Relaxed point defects in SiC (P63mc)

Each is one defect in a periodic cell, named by the atoms that it adds and removes. Nearby atoms may have rearranged, and its site needn't be the most stable one. Unless it was free, the lattice is the bulk crystal's, which may come from another functional.

Tc in place of one Si atom (C48Si47Tc, charge +1, atomic moments summing to 1.8 μB), loosely relaxed in r2SCAN:
96
Lattice="0 0 10.0762 9.233 5.3307 0 0 10.6613 0" pbc="T T T"
Si 1.549 2.709 0.013
Si 4.613 2.664 0.002
Si 0.001 5.334 0.001
Si 3.079 5.332 0.004
Si 6.111 5.319 0.012
Si 1.574 7.965 0.012
Si 4.62 7.994 0.001
Si 7.685 8.041 0.012
Si 3.121 10.648 0.013
Si 6.158 10.661 0.003
Si 7.662 13.295 0.012
C 1.54 2.672 1.892
C 4.615 2.664 1.887
C 0 5.334 1.887
C 3.078 5.331 1.887
C 6.148 5.328 1.892
C 1.545 7.992 1.891
C 4.619 7.994 1.887
C 7.692 8.003 1.892
C 3.085 10.66 1.892
C 6.155 10.661 1.887
C 7.69 13.322 1.892
C 0.001 0.001 1.962
Si 3.078 1.778 2.522
Si 4.606 4.438 2.523
Si 7.665 4.425 2.537
Si 1.538 4.452 2.524
Si -0.001 7.106 2.522
Si 3.084 7.102 2.523
Si 6.153 7.107 2.522
Si 9.231 7.142 2.538
Si 1.568 9.756 2.538
Si 4.624 9.768 2.524
Si 7.692 9.782 2.523
Si 6.147 12.432 2.523
C 3.076 1.777 4.413
C 1.537 4.447 4.413
C 4.612 4.438 4.412
C 7.691 4.44 4.425
C 0.001 7.11 4.413
C 3.082 7.105 4.413
C 6.156 7.106 4.413
C 9.232 7.112 4.426
C 1.543 9.772 4.426
C 4.62 9.77 4.413
C 7.694 9.778 4.412
C 6.151 12.437 4.412
Si 0.001 0.001 5.038
Si 1.543 2.674 5.033
Si -0.001 5.333 5.038
Si 3.078 5.33 5.037
Si 6.146 5.33 5.032
Si 1.545 7.988 5.033
Si 4.618 7.995 5.038
Si 7.688 8.005 5.033
Si 3.088 10.662 5.034
Si 6.155 10.663 5.037
Si 4.616 13.325 5.037
Si 7.69 13.319 5.033
C -0.001 0 6.949
C 1.54 2.674 6.92
C 4.616 2.666 6.925
C 0 5.331 6.925
C 3.078 5.331 6.923
C 6.147 5.327 6.919
C 1.547 7.991 6.919
C 4.617 7.996 6.925
C 7.692 8.005 6.919
C 3.086 10.659 6.92
C 6.156 10.662 6.923
C 7.688 13.321 6.919
Si 1.562 0.902 7.521
Si 7.67 6.234 7.518
Si 0.002 8.857 7.518
Si 0.001 3.558 7.552
Si 3.083 3.558 7.551
Si 6.154 3.552 7.552
Si 1.542 6.214 7.551
Si 4.611 6.22 7.552
Si 3.083 8.884 7.552
Si 6.152 8.89 7.552
Si 7.694 11.544 7.552
Si 4.623 11.552 7.551
C 1.627 0.94 9.421
C 0.002 3.558 9.45
C 3.087 3.562 9.448
C 1.544 6.208 9.447
C 4.603 6.223 9.447
C 7.599 6.275 9.418
C 0.002 8.777 9.418
C 3.083 8.883 9.449
C 6.148 8.895 9.448
C 7.693 11.536 9.448
C 4.628 11.554 9.448
C 6.154 3.553 9.45
Tc 9.229 5.329 10.041

Tc in place of one Si atom (C48Si47Tc, charge -1), loosely relaxed in r2SCAN:
96
Lattice="0 0 10.0762 9.233 5.3307 0 0 10.6613 0" pbc="T T T"
C 1.642 2.726 1.839
C 7.593 8.047 1.839
C 9.226 15.88 1.839
C 3.097 5.347 1.878
C 6.156 5.331 1.883
C 1.545 7.969 1.878
C 4.593 8.004 1.879
C 3.074 10.662 1.881
C 6.135 10.68 1.878
C 9.232 10.658 1.881
C 4.641 13.335 1.878
C 7.69 13.302 1.879
Si 4.621 4.445 2.507
Si 1.557 4.46 2.503
Si 3.078 7.108 2.51
Si 6.135 7.117 2.503
Si 1.537 9.749 2.504
Si 4.608 9.775 2.507
Si 7.673 9.783 2.504
Si 3.102 12.445 2.503
Si 6.156 12.438 2.51
Si 9.23 12.43 2.507
Si 7.691 15.082 2.503
Tc 0.015 1.784 2.563
C 3.08 1.78 4.403
C 1.543 4.442 4.404
C 4.619 4.443 4.403
C 0 7.104 4.403
C 3.078 7.108 4.404
C 6.152 7.112 4.404
C 1.536 9.768 4.404
C 4.613 9.774 4.403
C 7.689 9.772 4.404
C 6.156 12.438 4.404
C 7.696 15.099 4.404
C 9.23 7.106 4.593
Si 4.618 2.666 5.025
Si 0 5.324 5.024
Si 3.079 5.331 5.025
Si 6.162 5.334 5.024
Si 1.539 7.995 5.025
Si 4.616 7.997 5.025
Si 3.072 10.664 5.024
Si 6.155 10.661 5.025
Si 7.695 13.326 5.025
Si 0.001 0.001 5.051
Si 1.537 2.664 5.052
Si 7.696 7.996 5.051
C 1.556 2.675 6.944
C 4.622 2.668 6.913
C 0 5.328 6.914
C 3.083 5.334 6.913
C 6.157 5.331 6.913
C 1.539 7.99 6.913
C 4.611 7.998 6.914
C 7.677 8.006 6.944
C 0 10.641 6.944
C 3.076 10.662 6.914
C 6.15 10.664 6.913
C 7.694 13.32 6.914
Si 1.541 6.214 7.547
Si 4.621 6.223 7.546
Si 3.073 8.885 7.547
Si 7.693 11.545 7.547
Si 4.614 11.553 7.547
Si 6.161 14.216 7.546
Si 1.538 0.888 7.552
Si 0 3.552 7.552
Si 3.091 3.561 7.551
Si 7.695 6.219 7.551
Si 0.001 8.87 7.553
Si 6.144 8.891 7.553
C 1.537 0.889 9.444
C -0.001 3.551 9.444
C 3.099 3.566 9.433
C 1.542 6.21 9.442
C 4.623 6.226 9.442
C 7.695 6.219 9.441
C 0.001 8.859 9.434
C 3.069 8.887 9.442
C 6.133 8.898 9.434
C 7.692 11.541 9.442
C 4.61 11.556 9.442
C 6.165 14.217 9.442
Si 1.554 2.674 10.056
Si 4.623 2.671 10.069
Si 3.086 5.333 10.069
Si 6.162 5.334 10.072
Si 1.536 7.986 10.07
Si 4.609 8.003 10.07
Si 7.675 8.002 10.059
Si 3.069 10.665 10.072
Si 6.145 10.664 10.07
Si 9.232 10.652 10.072
Si 7.697 13.317 10.07
Si 9.229 15.973 10.059

Tc in place of one Si atom (C48Si47Tc, charge -3, atomic moments summing to 0.9 μB), loosely relaxed in r2SCAN:
96
Lattice="0 0 10.0762 9.233 5.3307 0 0 10.6613 0" pbc="T T T"
Si 1.541 2.667 0.014
Si 4.624 2.676 0.004
Si 0.001 5.316 0.005
Si 3.091 5.332 0.004
Si 6.165 5.336 0.007
Si 9.231 5.333 0.009
Si 1.536 7.992 0.004
Si 4.616 8.004 0.008
Si 7.695 7.993 0.008
Si 3.066 10.67 0.006
Si 6.15 10.662 0.005
Si 7.701 13.323 0.008
C 1.678 2.747 1.835
C 7.576 8.046 1.828
C 9.217 15.864 1.83
C 0.001 5.325 1.891
C 6.15 5.327 1.887
C 3.096 5.356 1.885
C 1.543 7.967 1.887
C 4.593 8.003 1.889
C 3.073 10.664 1.891
C 6.133 10.679 1.887
C 4.647 13.329 1.885
C 7.689 13.303 1.889
Si 3.089 1.796 2.507
Si 1.561 4.442 2.507
Si 4.617 4.443 2.506
Si 3.078 7.111 2.51
Si 6.161 7.114 2.509
Si 1.52 9.756 2.501
Si 4.606 9.772 2.513
Si 7.67 9.764 2.501
Si 6.158 12.436 2.509
Si 9.227 12.429 2.513
Si 7.702 15.105 2.51
Tc 0.013 1.783 2.585
C 3.078 1.779 4.41
C 1.541 4.44 4.41
C 4.615 4.441 4.408
C 3.076 7.109 4.407
C 6.145 7.11 4.411
C 1.53 9.768 4.405
C 4.609 9.774 4.411
C 7.686 9.766 4.405
C 6.156 12.435 4.407
C 9.23 12.43 4.411
C 7.691 15.093 4.411
C 9.225 7.102 4.647
Si -0.001 5.315 5.027
Si 3.075 5.33 5.028
Si 6.166 5.337 5.028
Si 1.536 7.995 5.027
Si 4.616 7.995 5.029
Si 3.064 10.667 5.028
Si 6.154 10.658 5.026
Si 4.615 13.323 5.028
Si 7.693 13.325 5.029
Si 1.522 2.654 5.053
Si 9.224 5.345 5.055
Si 7.704 7.979 5.054
C 4.623 2.669 6.917
C 3.085 5.334 6.917
C 6.154 5.33 6.917
C 1.538 7.986 6.917
C 4.607 8 6.921
C 3.074 10.661 6.918
C 6.147 10.665 6.917
C 9.231 10.658 6.918
C 7.692 13.316 6.921
C 1.563 2.678 6.952
C 7.67 8.012 6.953
C 0.002 10.631 6.953
Si 1.536 0.89 7.56
Si 0.001 3.55 7.56
Si 3.093 3.562 7.566
Si 6.161 3.557 7.555
Si 1.541 6.21 7.55
Si 4.622 6.223 7.555
Si 7.697 6.22 7.553
Si 0.002 8.868 7.567
Si 3.069 8.887 7.556
Si 6.143 8.894 7.567
Si 7.693 11.541 7.555
Si 4.61 11.555 7.55
C 0.005 3.558 9.445
C 3.106 3.569 9.436
C 1.546 6.212 9.447
C 4.626 6.231 9.449
C 7.692 6.218 9.438
C 0.005 8.858 9.438
C 6.135 8.902 9.438
C 7.696 11.543 9.45
C 1.545 11.552 9.446
C 4.614 11.559 9.447
C 6.17 14.218 9.448
C 3.072 8.889 9.45

Tc in place of one Si atom (C48Si47Tc, charge -2, atomic moments summing to 0.5 μB), loosely relaxed in r2SCAN:
96
Lattice="0 0 10.0762 9.233 5.3307 0 0 10.6613 0" pbc="T T T"
Si 1.538 2.666 0.006
C 1.644 2.727 1.849
C 7.576 8.041 1.822
C 9.212 15.869 1.823
C 3.095 5.35 1.878
C 6.154 5.33 1.884
C 1.541 7.969 1.877
C 4.586 8.008 1.877
C 3.068 10.666 1.883
C 6.133 10.677 1.878
C 9.232 10.65 1.884
C 4.642 13.332 1.877
C 7.69 13.295 1.877
Si 3.089 1.795 2.508
Si 1.561 4.444 2.508
Si 4.616 4.442 2.506
Si 3.075 7.109 2.503
Si 6.132 7.121 2.494
Si 1.522 9.754 2.501
Si 4.603 9.776 2.505
Si 7.668 9.767 2.5
Si 6.155 12.434 2.503
Si 9.229 12.425 2.505
Si 7.693 15.076 2.495
Tc 9.229 7.104 2.577
C 3.081 1.78 4.407
C 1.543 4.444 4.408
C 4.617 4.442 4.402
C 0.001 7.102 4.402
C 3.08 7.108 4.4
C 6.156 7.11 4.4
C 1.536 9.769 4.401
C 4.613 9.776 4.402
C 7.69 9.771 4.401
C 6.157 12.439 4.4
C 7.696 15.102 4.4
C 0.014 1.785 4.63
Si 0.007 0.014 5.048
Si 4.617 2.665 5.024
Si 0.001 5.32 5.023
Si 3.079 5.33 5.024
Si 6.162 5.334 5.02
Si 1.541 7.996 5.02
Si 4.62 7.997 5.02
Si 7.71 7.994 5.048
Si 3.07 10.667 5.023
Si 6.157 10.662 5.02
Si 7.697 13.329 5.02
Si 1.538 2.664 5.06
C 0 5.33 6.913
C 3.084 5.335 6.913
C 6.155 5.33 6.909
C 1.541 7.99 6.91
C 4.613 7.998 6.91
C 7.675 8.008 6.944
C 0.002 10.638 6.944
C 3.076 10.661 6.913
C 6.152 10.666 6.909
C 4.624 13.329 6.913
C 7.694 13.322 6.91
C 1.565 2.68 6.954
Si 1.541 6.214 7.547
Si 4.622 6.223 7.547
Si 7.695 6.219 7.549
Si 3.076 8.886 7.547
Si 7.695 11.546 7.547
Si 4.614 11.553 7.547
Si 6.162 14.217 7.547
Si 1.54 0.892 7.556
Si 0.003 3.552 7.556
Si 3.094 3.562 7.562
Si 0.003 8.87 7.554
Si 6.145 8.893 7.554
C 0 3.557 9.442
C 3.099 3.566 9.439
C 1.543 6.212 9.441
C 4.625 6.227 9.443
C 7.689 6.216 9.43
C 0.005 8.863 9.428
C 3.071 8.888 9.441
C 6.139 8.899 9.428
C 1.541 11.549 9.443
C 7.694 11.542 9.442
C 4.612 11.557 9.441
C 6.166 14.218 9.442
Si 4.622 2.671 10.072
Si 0.001 5.319 10.073
Si 3.086 5.332 10.072
Si 6.166 5.336 10.072
Si 9.224 5.332 10.071
Si 1.536 7.989 10.069
Si 4.615 8.005 10.07
Si 7.69 7.989 10.071
Si 3.067 10.668 10.073
Si 6.147 10.662 10.069
Si 7.701 13.321 10.07

Tc in place of one Si atom (C48Si47Tc, atomic moments summing to 0.9 μB), relaxed in r2SCAN:
96
Lattice="0 0 10.0762 9.233 5.3307 0 0 10.6613 0" pbc="T T T"
Si 0 5.327 0
Si 6.158 5.332 0.001
Si 4.611 8 0
Si 3.075 10.662 0
Si 6.149 10.667 -0.001
C 1.633 2.716 1.834
C 0.001 5.33 1.889
C 3.093 5.339 1.883
C 6.158 5.332 1.889
C 1.548 7.971 1.884
C 4.6 8.003 1.886
C 7.607 8.053 1.859
C 0.009 10.56 1.854
C 3.079 10.661 1.888
C 6.139 10.681 1.885
C 4.634 13.335 1.883
C 7.695 13.31 1.885
Tc 0.02 1.788 2.539
Si 4.619 4.443 2.518
Si 1.553 4.467 2.518
Si 0.001 7.103 2.519
Si 3.08 7.106 2.519
Si 6.129 7.108 2.517
Si 1.558 9.739 2.522
Si 4.613 9.775 2.519
Si 7.674 9.805 2.521
Si 3.11 12.437 2.519
Si 6.156 12.442 2.519
Si 7.684 15.083 2.517
C 3.074 1.777 4.411
C 1.537 4.44 4.411
C 4.615 4.442 4.411
C 3.074 7.105 4.412
C 6.144 7.108 4.413
C 1.535 9.767 4.416
C 4.611 9.773 4.412
C 7.686 9.775 4.416
C 6.151 12.437 4.411
C 9.23 12.435 4.412
C 7.689 15.095 4.412
C 9.217 7.101 4.549
Si 4.616 2.666 5.036
Si 3.078 5.33 5.036
Si 6.153 5.33 5.037
Si 1.537 7.991 5.038
Si 4.609 7.996 5.036
Si 3.074 10.66 5.038
Si 6.149 10.663 5.037
Si 9.23 10.659 5.038
Si 7.691 13.321 5.036
Si 1.543 2.67 5.053
Si 7.669 8 5.062
Si 9.222 15.971 5.061
C 1.55 2.671 6.942
C 0 5.328 6.924
C 3.082 5.333 6.921
C 6.157 5.331 6.924
C 1.539 7.99 6.924
C 4.611 7.998 6.924
C 7.683 8.002 6.944
C 0 10.648 6.945
C 3.076 10.662 6.924
C 6.15 10.664 6.924
C 4.622 13.328 6.921
C 7.694 13.321 6.923
Si 0 3.555 7.556
Si 3.091 3.56 7.551
Si 1.541 6.214 7.555
Si 4.62 6.222 7.554
Si 7.694 6.218 7.558
Si 0.002 8.871 7.557
Si 3.074 8.885 7.556
Si 6.145 8.891 7.558
Si 1.54 11.548 7.556
Si 7.693 11.546 7.555
Si 4.614 11.553 7.555
Si 6.161 14.215 7.554
C 0 3.553 9.449
C 3.099 3.565 9.435
C 1.542 6.212 9.449
C 4.623 6.224 9.45
C 0.003 8.865 9.444
C 6.141 8.895 9.446
C 1.539 11.549 9.447
C 7.694 11.544 9.45
C 4.613 11.554 9.449
C 6.164 14.217 9.45
C 7.695 6.219 9.453
C 3.074 8.887 9.45
Si 1.556 2.675 10.036
Si 4.624 2.669 10.071
Si 3.085 5.334 10.071
Si 1.541 7.987 10.075
Si 7.681 8.001 10.057
Si 7.696 13.319 10.075
Si 9.231 15.976 10.054

Tc in place of one Si atom (C48Si47Tc, charge +2, atomic moments summing to 0.9 μB), relaxed in r2SCAN:
96
Lattice="0 0 10.0762 9.233 5.3307 0 0 10.6613 0" pbc="T T T"
Si 1.55 2.721 0.02
Si 4.612 2.665 0.007
Si 0.005 5.339 0.009
Si 3.084 5.332 0.009
Si 6.108 5.313 0.018
Si 1.591 7.959 0.02
Si 4.625 7.999 0.007
Si 7.688 8.059 0.02
Si 3.126 10.644 0.02
Si 6.157 10.663 0.009
Si 7.65 13.293 0.019
C 1.543 2.671 1.893
C 4.615 2.666 1.89
C 0.002 5.334 1.892
C 3.078 5.332 1.89
C 6.146 5.333 1.892
C 1.544 7.992 1.895
C 4.62 7.997 1.89
C 7.694 8.002 1.895
C 3.084 10.663 1.892
C 6.156 10.661 1.89
C 7.69 13.319 1.894
C 9.221 15.967 1.914
Si 0.002 1.826 2.533
Si 3.083 1.779 2.525
Si 4.604 4.438 2.529
Si 7.644 4.416 2.543
Si 1.54 4.454 2.53
Si -0.001 7.104 2.528
Si 3.089 7.102 2.531
Si 6.15 7.11 2.526
Si 1.584 9.75 2.539
Si 4.627 9.769 2.528
Si 7.695 9.786 2.531
Si 6.145 12.432 2.53
C -0.001 1.773 4.415
C 3.079 1.777 4.413
C 1.538 4.444 4.417
C 4.612 4.441 4.416
C 7.688 4.439 4.424
C 3.078 7.106 4.419
C 6.152 7.106 4.415
C 1.539 9.771 4.42
C 4.618 9.771 4.416
C 7.694 9.775 4.418
C 6.152 12.436 4.418
C 9.231 12.437 4.417
Si 1.548 2.67 5.03
Si 4.617 2.666 5.04
Si 0 5.329 5.043
Si 3.077 5.33 5.042
Si 6.143 5.332 5.035
Si 1.538 7.986 5.035
Si 4.615 7.997 5.041
Si 7.684 8 5.032
Si 3.088 10.664 5.032
Si 6.154 10.661 5.041
Si 7.691 13.317 5.037
Si 9.229 15.987 5.03
C 1.54 2.673 6.921
C 4.617 2.666 6.926
C 0.001 5.33 6.929
C 3.078 5.332 6.927
C 6.147 5.327 6.925
C 1.544 7.994 6.931
C 4.617 7.997 6.928
C 7.694 8.001 6.925
C 3.085 10.658 6.92
C 6.156 10.662 6.926
C 7.688 13.322 6.931
C 9.231 15.99 6.938
Si 7.673 6.227 7.507
Si 1.559 11.56 7.502
Si 4.622 11.554 7.549
Si 9.232 14.194 7.511
Si 0.002 3.557 7.554
Si 3.084 3.558 7.551
Si 6.15 3.553 7.554
Si 1.541 6.212 7.554
Si 4.611 6.223 7.552
Si 3.084 8.885 7.554
Si 6.151 8.89 7.553
Si 7.694 11.541 7.555
C 1.59 0.935 9.414
C 3.086 3.559 9.448
C 1.547 6.211 9.45
C 4.612 6.227 9.45
C 7.639 6.279 9.431
C 6.151 8.896 9.448
C 4.618 11.557 9.447
C 0.005 3.562 9.452
C 6.154 3.555 9.452
C 0.011 8.802 9.455
C 3.085 8.887 9.451
C 7.693 11.539 9.451
Tc 9.231 5.331 10.038

Tc in place of one Si atom (C92Si91Tc, charge +3), relaxed in r2SCAN:
184
Lattice="1.5388 7.996 10.0762 10.7718 7.996 0 -9.233 10.6613 0" pbc="T T T"
C 1.559 2.679 1.878
C 0 5.335 1.882
C 3.081 5.329 1.881
C -4.619 7.993 1.883
C -1.54 7.996 1.884
C 1.541 7.996 1.884
C 4.615 7.996 1.882
C 7.688 7.993 1.882
C -6.151 10.659 1.884
C -3.076 10.663 1.885
C 0 10.663 1.885
C 3.077 10.663 1.884
C 6.152 10.666 1.881
C 9.209 10.673 1.874
C -4.616 13.331 1.883
C -1.538 13.329 1.883
C 1.538 13.327 1.884
C 4.614 13.326 1.883
C 7.688 13.325 1.881
C -3.078 15.991 1.884
C 0.002 15.988 1.882
C 3.073 15.988 1.881
C 1.536 18.629 1.876
Si -1.544 4.51 2.536
Si 1.543 4.51 2.537
Si -3.078 7.118 2.518
Si 0 7.127 2.517
Si 3.077 7.118 2.517
Si 6.139 7.1 2.52
Si 7.632 9.743 2.537
Si -4.599 9.763 2.52
Si -1.536 9.774 2.516
Si 1.537 9.775 2.515
Si 4.604 9.77 2.518
Tc 10.77 9.774 2.515
Si -6.093 12.408 2.539
Si -3.067 12.433 2.519
Si 0.001 12.437 2.518
Si 3.075 12.438 2.519
Si 6.147 12.443 2.521
Si -4.611 15.107 2.521
Si -1.547 15.097 2.52
Si 1.538 15.094 2.523
Si 4.623 15.095 2.519
Si -0.056 17.731 2.538
Si 3.132 17.731 2.538
C 1.539 4.45 4.414
C 0 7.109 4.408
C 3.076 7.11 4.408
C -4.614 9.772 4.411
C -1.538 9.774 4.409
C 1.538 9.773 4.408
C 4.613 9.771 4.409
C 7.687 9.77 4.415
C -6.149 12.436 4.415
C -3.076 12.437 4.41
C -0.001 12.438 4.411
C 3.076 12.437 4.412
C 6.154 12.439 4.412
C 9.231 12.445 4.413
C -4.617 15.104 4.412
C -1.542 15.103 4.411
C 1.538 15.103 4.414
C 4.618 15.103 4.41
C 7.695 15.106 4.408
C -3.08 17.768 4.411
C -0.007 17.765 4.416
C 3.083 17.766 4.415
C 1.537 20.435 4.408
Si -0.001 5.346 5.046
Si -1.54 8 5.033
Si 1.538 8 5.031
Si 4.614 7.997 5.035
Si -3.073 10.66 5.036
Si 0 10.662 5.029
Si 3.073 10.662 5.03
Si 6.134 10.669 5.04
Si -4.597 13.334 5.044
Si -1.536 13.325 5.036
Si 1.538 13.322 5.033
Si 4.611 13.327 5.035
Si 7.677 13.34 5.041
Si -6.141 16.005 5.041
Si -3.077 15.992 5.039
Si -0.004 15.972 5.043
Si 3.08 15.972 5.042
Si 6.155 15.991 5.037
Si -1.552 18.65 5.049
Si 9.162 10.702 5.06
Si 1.539 18.577 5.061
Si 4.63 18.65 5.05
Si 3.147 21.363 5.06
C 1.538 7.998 6.921
C -3.078 10.661 6.924
C -0.001 10.665 6.921
C 3.078 10.663 6.921
C 6.156 10.66 6.924
C -4.619 13.325 6.924
C -1.539 13.328 6.924
C 1.539 13.331 6.922
C 4.619 13.326 6.923
C 7.695 13.327 6.923
C 10.771 13.33 6.925
C -6.157 15.992 6.924
C -3.081 15.99 6.923
C -0.001 15.993 6.924
C 3.078 15.993 6.924
C 6.157 15.991 6.922
C 9.232 15.994 6.921
C -4.616 18.656 6.922
C -1.541 18.655 6.925
C 1.537 18.662 6.922
C 4.618 18.656 6.926
C 0.002 21.321 6.922
C 3.072 21.32 6.921
Si -0.004 8.886 7.533
Si 3.081 8.884 7.534
Si -1.542 11.552 7.542
Si 1.539 11.556 7.532
Si 4.616 11.552 7.542
Si -7.694 16.884 7.544
Si 7.684 11.557 7.559
Si -3.077 14.215 7.555
Si -0.002 14.214 7.553
Si 3.081 14.214 7.552
Si 6.155 14.218 7.554
Si 9.23 14.22 7.553
Si -4.615 16.881 7.553
Si -1.543 16.876 7.558
Si 1.539 16.868 7.56
Si 4.621 16.877 7.557
Si 7.693 16.88 7.552
Si -3.08 19.544 7.556
Si -0.009 19.542 7.56
Si 3.084 19.541 7.56
Si 6.159 19.544 7.557
Si 1.538 22.219 7.558
Si 4.626 22.216 7.558
C 3.083 8.882 9.442
C 1.54 11.557 9.44
C 4.622 11.551 9.45
C -3.08 14.213 9.448
C 0.001 14.217 9.448
C 3.078 14.215 9.447
C 6.156 14.214 9.447
C 9.233 14.218 9.448
C -4.618 16.879 9.448
C -1.541 16.88 9.449
C 1.538 16.881 9.448
C 4.616 16.88 9.449
C 7.694 16.881 9.448
C 10.768 16.881 9.441
C -3.078 19.545 9.449
C 0 19.546 9.447
C 3.076 19.545 9.447
C 6.155 19.545 9.449
C -1.538 22.211 9.449
C 1.538 22.212 9.446
C 4.612 22.21 9.447
C 3.077 24.873 9.449
C -1.543 11.554 9.451
Si 1.539 7.995 9.998
Si -0.001 10.665 9.995
Si 3.08 10.663 9.996
Si -1.54 13.336 10.066
Si 1.539 13.341 10.063
Si 4.618 13.335 10.065
Si 7.693 13.328 10.071
Si -3.076 15.989 10.07
Si -0.002 15.996 10.071
Si 3.078 15.995 10.071
Si 6.153 15.992 10.068
Si 9.223 15.989 10.063
Si -4.606 18.65 10.064
Si -1.536 18.655 10.072
Si 1.538 18.657 10.075
Si 4.615 18.656 10.072
Si 7.687 18.655 10.066
Si -3.07 21.317 10.068
Si 0.001 21.321 10.072
Si 3.075 21.319 10.074
Si 6.154 21.321 10.071
Si 1.532 23.984 10.068
Si 4.621 23.983 10.068
